Relaxed structures: Fm-3m Cu(100) on Amm2 BaTiO3(100)

5 cells of Cu(100) on 2 of BaTiO3(100), with [031] along [010]; the film is strained by +0.7% and +0.4% in the plane and −0.8% along its normal. The learned potential PET-MAD placed the film on the substrate, for up to three pairs of terminations. DFT then relaxed up to 6 Å on each side of the interface, with the rest of the substrate held and the rest of the film rigid, and the same atoms of each slab alone.

The strained slab of Fm-3m Cu(100) alone (Cu35), relaxed in r2SCAN+rVV10:
35
Lattice="-4.0028 4.0134 0 -4.024 -4.0134 0 0 0 24" pbc="T T F"
Cu -3.566 -2.748 6.761
Cu -5.972 -1.946 6.761
Cu -2.757 -0.34 6.761
Cu -5.164 0.461 6.761
Cu -4.354 2.87 6.761
Cu -1.958 -1.946 8.473
Cu -4.364 -1.143 8.474
Cu -6.771 -0.34 8.473
Cu -1.149 0.462 8.473
Cu -3.555 1.265 8.473
Cu -3.566 -2.748 10.24
Cu -5.971 -1.945 10.24
Cu -2.756 -0.34 10.239
Cu -5.162 0.462 10.239
Cu -4.353 2.87 10.24
Cu -1.958 -1.945 12.001
Cu -4.364 -1.143 12.001
Cu -6.77 -0.34 12.001
Cu -1.149 0.463 12.001
Cu -3.555 1.265 12.001
Cu -3.565 -2.748 13.74
Cu -5.971 -1.945 13.74
Cu -2.756 -0.34 13.74
Cu -5.162 0.463 13.74
Cu -4.353 2.871 13.74
Cu -1.96 -1.947 15.505
Cu -4.365 -1.145 15.505
Cu -6.771 -0.342 15.505
Cu -1.151 0.461 15.505
Cu -3.556 1.263 15.505
Cu -3.566 -2.751 17.208
Cu -5.972 -1.948 17.208
Cu -2.757 -0.343 17.208
Cu -5.163 0.46 17.208
Cu -4.354 2.868 17.208

The interface (Ba10Cu35O30Ti10), relaxed in r2SCAN+rVV10:
85
Lattice="-4.0028 4.0134 0 -4.024 -4.0134 0 0 0 44.8" pbc="T T F"
O -3.867 -1.916 6.893
O -5.926 0.146 6.894
O -1.912 0.146 6.894
O -3.857 2.097 6.893
Ti -6.071 1.95 7.014
Ti -2.057 1.95 7.014
Ba -8.018 0.006 8.811
Ba -4.005 0.006 8.811
O -5.963 -1.945 8.893
O -5.952 2.068 8.893
Ti -2.073 -2.066 10.895
O -3.916 -1.949 10.879
O -5.96 0.1 10.88
O -1.947 0.1 10.88
Ti -2.062 1.947 10.895
O -3.906 2.064 10.879
Ba -4.019 -4.008 12.86
O -5.97 -1.952 12.86
O -1.957 -1.952 12.86
Ba -4.008 0.005 12.86
O -3.937 -1.958 14.846
Ti -2.053 -2.048 14.846
O -5.971 0.081 14.846
O -1.958 0.081 14.846
Ti -2.043 1.965 14.846
O -3.927 2.055 14.846
Ba -4.019 -4.008 16.832
O -5.97 -1.952 16.832
O -1.957 -1.952 16.832
Ba -4.008 0.005 16.832
O -3.937 -1.958 18.818
Ti -2.053 -2.048 18.818
O -5.971 0.081 18.818
O -1.958 0.081 18.818
Ti -2.043 1.965 18.818
O -3.927 2.055 18.818
O -1.963 -1.957 20.822
O -5.967 -1.949 20.769
Ba -8.019 0.007 20.785
Ba -4.005 0.007 20.785
O -3.927 -1.961 22.8
O -1.961 0.049 22.804
O -5.978 0.092 22.798
Ti -6.037 1.981 22.784
O -3.96 2.048 22.802
Ti -2.034 1.972 22.834
O -5.962 -1.939 24.649
Ba -8.014 0.012 24.683
Ba -4.005 0.007 24.685
O -5.976 2.04 24.913
Cu -5.986 2.019 26.956
Cu -4.397 -1.222 27.588
Cu -6.778 -0.408 27.585
Cu -1.19 0.411 27.591
Cu -3.571 1.22 27.589
Cu -3.545 -2.8 29.216
Cu -2.771 -0.448 29.215
Cu -5.198 0.447 29.214
Cu -4.422 2.799 29.217
Cu -5.997 -2.005 29.284
Cu -4.386 -1.197 30.995
Cu -6.801 -0.398 30.996
Cu -1.167 0.398 30.995
Cu -3.582 1.197 30.995
Cu -5.985 2.006 31.009
Cu -3.59 -2.81 32.764
Cu -5.996 -2.007 32.764
Cu -2.781 -0.402 32.764
Cu -5.187 0.401 32.764
Cu -4.378 2.809 32.764
Cu -4.388 -1.204 34.503
Cu -6.794 -0.401 34.503
Cu -1.173 0.402 34.503
Cu -3.579 1.204 34.503
Cu -5.985 2.007 34.503
Cu -3.592 -2.812 36.268
Cu -5.997 -2.009 36.268
Cu -2.783 -0.404 36.268
Cu -5.189 0.399 36.268
Cu -4.38 2.807 36.268
Cu -4.389 -1.207 37.971
Cu -6.795 -0.404 37.971
Cu -1.174 0.398 37.971
Cu -3.58 1.201 37.971
Cu -5.986 2.004 37.971
